Relaxed structures from a DFT study of a vacancy of O next to interstitial H in Ga2O3 (C2/m); on the O site with 3 Ga at 1.84 to 1.94 Å

They can include metastable forms, forms that only their symmetry keeps from distorting, and reference structures, such as a clean host or a free molecule. Many lattices were held, and may come from another functional. Learned potentials proposed many of the starting structures, and made any amorphous part.

A supercell with the defect (68 Ga, 1 H and 101 O atoms, charge +1), relaxed in r2SCAN:
170
Lattice="-3.3507 -4.5598 -11.2842 -1.3888 -12.1593 5.641 -10.8679 6.0797 -5.6454" pbc="T T T"
Ga -13.52 -1.516 -15.263
Ga -13.514 1.52 -15.268
O -13.053 -4.557 -13.486
O -13.05 -1.519 -13.489
O -13.046 1.519 -13.493
Ga -10.178 0.001 -12.952
Ga -10.177 -3.038 -12.944
O -9.181 -1.518 -12.653
O -9.182 -4.557 -12.648
Ga -13.413 -6.072 -12.318
Ga -13.403 -3.037 -12.329
Ga -13.401 0 -12.333
O -11.518 -6.077 -11.634
O -5.386 -4.563 -11.645
O -11.512 -3.043 -11.637
O -11.512 -0.002 -11.644
O -13.573 -7.6 -10.926
O -7.446 -6.085 -10.943
O -13.574 -4.558 -10.928
O -7.446 -3.046 -10.923
O -13.568 -1.52 -10.931
Ga -5.549 -6.082 -10.26
Ga -11.673 -10.636 -10.25
Ga -11.683 -7.596 -10.248
Ga -11.682 -4.559 -10.242
Ga -5.558 -3.048 -10.241
Ga -11.679 -1.52 -10.242
Ga -11.683 1.514 -10.242
O -9.769 -7.59 -9.91
O -3.649 -6.077 -9.913
O -9.769 -4.573 -9.897
O -9.77 -1.528 -9.9
O -9.778 1.507 -9.914
Ga -8.776 -9.113 -9.616
Ga -8.761 -6.082 -9.624
Ga -8.777 -3.049 -9.611
Ga -8.775 -0.008 -9.623
O -12.033 -12.15 -9.086
O -12.028 -9.116 -9.09
O -5.941 -7.589 -9.085
O -12.041 -6.08 -9.082
O -5.942 -4.575 -9.084
O -12.034 -3.043 -9.083
O -5.922 -1.534 -9.074
O -12.04 -0.004 -9.081
O -12.02 3.04 -9.088
H -8.28 -6.087 -8.072
O -8.299 -12.178 -7.855
O -8.324 -9.115 -7.827
O -8.325 -3.044 -7.821
O -8.299 0.016 -7.848
Ga -5.446 -13.678 -7.304
Ga -5.445 -10.638 -7.307
Ga -11.563 -9.123 -7.318
Ga -5.43 -7.601 -7.323
Ga -11.578 -6.081 -7.314
Ga -5.432 -4.559 -7.323
Ga -11.562 -3.037 -7.315
Ga -5.445 -1.525 -7.301
Ga -11.569 0 -7.306
Ga -11.569 3.038 -7.307
O -10.538 -7.588 -7.06
O -10.539 -4.573 -7.057
O -4.451 -12.157 -7.012
O -10.564 -10.639 -7.013
O -4.45 -9.117 -7.009
O -4.446 -6.079 -7.013
O -4.447 -3.044 -7.01
O -10.566 -1.52 -7.008
O -10.57 1.519 -7.014
O -10.57 4.56 -7.027
Ga -8.666 -13.696 -6.688
Ga -8.659 -10.684 -6.694
Ga -2.531 -3.04 -6.692
Ga -8.66 -1.477 -6.687
Ga -8.665 1.532 -6.674
Ga -8.714 -7.73 -6.551
Ga -8.718 -4.427 -6.544
O -6.819 -7.561 -6.058
O -6.82 -4.595 -6.056
O -6.778 -13.684 -5.996
O -6.782 -10.631 -5.996
O -12.891 -9.112 -6.011
O -12.897 -6.081 -6.008
O -6.783 -1.528 -5.991
O -6.778 1.521 -5.99
O -8.858 -6.079 -5.384
O -8.828 -12.166 -5.288
O -2.695 -4.555 -5.289
O -2.698 -1.522 -5.288
O -8.833 0.008 -5.281
O -8.832 3.046 -5.281
O -8.838 -9.15 -5.239
O -8.841 -3.006 -5.234
Ga -6.944 -12.177 -4.59
Ga -6.935 -9.153 -4.567
Ga -13.07 -7.602 -4.606
Ga -6.918 -6.081 -4.632
Ga -6.934 -3.007 -4.564
Ga -6.943 0.016 -4.585
Ga -6.942 3.046 -4.596
O -5.041 -15.204 -4.268
O -5.041 -12.162 -4.271
O -5.038 -9.115 -4.282
O -11.145 -7.603 -4.31
O -5.027 -6.08 -4.293
O -11.147 -4.554 -4.309
O -5.035 -3.044 -4.284
O -11.176 -1.501 -4.27
O -5.035 0 -4.271
O -11.175 1.53 -4.268
Ga -4.044 -13.682 -3.979
Ga -4.045 -10.642 -3.982
Ga -4.032 -7.599 -3.981
Ga -10.172 -6.078 -3.99
Ga -4.03 -4.56 -3.986
Ga -4.037 -1.519 -3.985
Ga -10.174 0.014 -3.975
Ga -10.197 -9.135 -3.943
Ga -10.205 -3.018 -3.942
O -7.302 -7.592 -3.472
O -7.302 -4.569 -3.473
O -7.3 -10.658 -3.426
O -7.299 -1.503 -3.424
O -7.301 1.53 -3.432
O -3.57 -13.681 -2.207
O -3.574 -10.643 -2.208
O -9.69 -9.113 -2.191
O -3.569 -7.602 -2.208
O -9.689 -6.075 -2.224
O -3.57 -4.563 -2.21
O -9.695 -3.033 -2.19
O -3.568 -1.527 -2.212
O -3.563 1.512 -2.207
Ga -6.836 -7.599 -1.683
Ga -6.837 -4.565 -1.684
Ga -6.829 -10.646 -1.649
Ga -6.828 -1.515 -1.648
O -5.836 -12.167 -1.366
O -5.838 -9.118 -1.391
O -5.837 -6.081 -1.393
O -11.96 -4.558 -1.384
O -5.841 -3.046 -1.389
Ga -3.926 -9.123 -1.052
Ga -3.931 -3.046 -1.054
Ga -3.923 -0.007 -1.054
Ga -3.927 -12.162 -1.05
Ga -10.055 -7.59 -1.041
Ga -3.929 -6.083 -1.05
Ga -10.056 -4.558 -1.042
O -2.027 -9.128 -0.366
O -8.163 -7.593 -0.367
O -2.041 -6.079 -0.358
O -8.163 -4.558 -0.367
O -2.039 -3.042 -0.36
O -4.092 -7.606 0.349
O -10.219 -6.076 0.347
O -4.09 -10.641 0.352
O -4.099 -4.559 0.353
Ga -2.203 -10.638 1.037
Ga -2.212 -7.594 1.042
Ga -2.213 -4.559 1.041
O -6.423 -9.121 1.363
O -6.414 -6.075 1.372
Ga -5.426 -10.64 1.66
Ga -5.428 -7.602 1.654
O -2.541 -12.16 2.194
O -2.546 -9.121 2.199
O -2.577 -6.073 2.205
Ga -2.089 -12.158 3.973
